Relaxed crystal structures

AgMnF5 (C2/c), relaxed in r2SCAN:
{"group": "C2/c", "cell": {"a": 7.612, "b": 7.848, "c": 7.396, "beta": 118.53}, "sites": [["Ag", "4a", 0, 0, 0], ["Mn", "4b", 0, 0.5, 0], ["F", "4e", 0, 0.4453, 0.25], ["F", "8f", 0.0344, 0.2777, 0.9665], ["F", "8f", 0.2306, 0.0294, 0.3616]]}

CaCuF5 (C2/c), relaxed in r2SCAN:
{"group": "C2/c", "cell": {"a": 8.902, "b": 6.374, "c": 7.491, "beta": 114.99}, "sites": [["Ca", "4e", 0, 0.454, 0.25], ["Cu", "4a", 0, 0, 0], ["F", "4e", 0, 0.0663, 0.25], ["F", "8f", 0.0132, 0.293, 0.9747], ["F", "8f", 0.2278, 0.0221, 0.6173]]}

BaEuF5 (C2/c), relaxed in r2SCAN:
{"group": "C2/c", "cell": {"a": 4.465, "b": 16.386, "c": 5.95, "beta": 92.83}, "sites": [["Ba", "4e", 0, 0.1744, 0.25], ["Eu", "4e", 0, 0.4258, 0.25], ["F", "4e", 0, 0.8813, 0.25], ["F", "8f", 0.0128, 0.3139, 0.0086], ["F", "8f", 0.2263, 0.4628, 0.5976]]}

RbCuF5 (P4/mmm), relaxed in r2SCAN:
{"group": "P4/mmm", "cell": {"a": 5.45, "c": 3.869}, "sites": [["Rb", "1a", 0, 0, 0], ["Cu", "1d", 0.5, 0.5, 0.5], ["F", "1c", 0.5, 0.5, 0], ["F", "4k", 0.2718, 0.2718, 0.5]]}

CuAuF5 (P-1), relaxed in r2SCAN:
{"group": "P-1", "cell": {"a": 3.718, "b": 4.991, "c": 5.494, "alpha": 89.95, "beta": 83.06, "gamma": 71.27}, "sites": [["Cu", "1a", 0, 0, 0], ["Au", "1g", 0, 0.5, 0.5], ["F", "1d", 0.5, 0, 0], ["F", "2i", 0.1414, 0.6356, 0.1831], ["F", "2i", 0.1768, 0.7737, 0.6598]]}

CuHgF5 (C2/m), relaxed in r2SCAN:
{"group": "C2/m", "cell": {"a": 9.983, "b": 3.796, "c": 6.413, "beta": 129.49}, "sites": [["Cu", "2a", 0, 0, 0], ["Hg", "2d", 0, 0.5, 0.5], ["F", "2b", 0, 0.5, 0], ["F", "4i", 0.064, 0, 0.3477], ["F", "4i", 0.233, 0, 0.1485]]}

CaAgF5 (P-1), relaxed in r2SCAN:
{"group": "P-1", "cell": {"a": 5.639, "b": 5.812, "c": 7.967, "alpha": 107.95, "beta": 95.84, "gamma": 110.07}, "sites": [["Ag", "1a", 0, 0, 0], ["Ag", "1g", 0, 0.5, 0.5], ["Ca", "2i", 0.4634, 0.228, 0.7636], ["F", "2i", 0.1171, 0.8868, 0.7627], ["F", "2i", 0.2172, 0.3749, 0.6156], ["F", "2i", 0.2545, 0.8933, 0.1275], ["F", "2i", 0.3062, 0.3511, 0.038], ["F", "2i", 0.3083, 0.761, 0.4704]]}

CuZnF5 (P21/c), relaxed in r2SCAN:
{"group": "P2_1/c", "cell": {"a": 5.01, "b": 9.583, "c": 7.162, "beta": 110.31}, "sites": [["Cu", "4e", 0.089, 0.2446, 0.4035], ["Zn", "4e", 0.4827, 0.0088, 0.7409], ["F", "4e", 0.1327, 0.5873, 0.2008], ["F", "4e", 0.1133, 0.1935, 0.6612], ["F", "4e", 0.2391, 0.6491, 0.6446], ["F", "4e", 0.3327, 0.1044, 0.01], ["F", "4e", 0.4032, 0.1187, 0.4522]]}

EuAlF5 (Immm), relaxed in r2SCAN:
{"group": "Immm", "cell": {"a": 3.781, "b": 6.716, "c": 8.27}, "sites": [["Eu", "2a", 0, 0, 0], ["Al", "2c", 0.5, 0.5, 0], ["F", "2d", 0.5, 0, 0.5], ["F", "4h", 0, 0.2702, 0.5], ["F", "4i", 0, 0, 0.2872]]}

CaNiF5 (C2/c), relaxed in r2SCAN:
{"group": "C2/c", "cell": {"a": 8.946, "b": 6.367, "c": 7.581, "beta": 115.17}, "sites": [["Ca", "4e", 0, 0.4504, 0.25], ["Ni", "4a", 0, 0, 0], ["F", "4e", 0, 0.0783, 0.25], ["F", "8f", 0.0131, 0.295, 0.9714], ["F", "8f", 0.226, 0.0201, 0.617]]}

CuMgF5 (C2/c), relaxed in r2SCAN:
{"group": "C2/c", "cell": {"a": 8.3, "b": 6.04, "c": 7.161, "beta": 115.47}, "sites": [["Cu", "4a", 0, 0, 0], ["Mg", "4e", 0, 0.4666, 0.25], ["F", "4e", 0, 0.1008, 0.25], ["F", "8f", 0.0209, 0.3053, 0.9652], ["F", "8f", 0.2448, 0.0388, 0.6322]]}

CaVF5 (C2/c), relaxed in r2SCAN:
{"group": "C2/c", "cell": {"a": 9.038, "b": 6.457, "c": 7.678, "beta": 115.29}, "sites": [["Ca", "4e", 0, 0.4534, 0.25], ["V", "4a", 0, 0, 0], ["F", "4e", 0, 0.0872, 0.25], ["F", "8f", 0.0118, 0.2954, 0.9687], ["F", "8f", 0.2301, 0.0198, 0.6191]]}
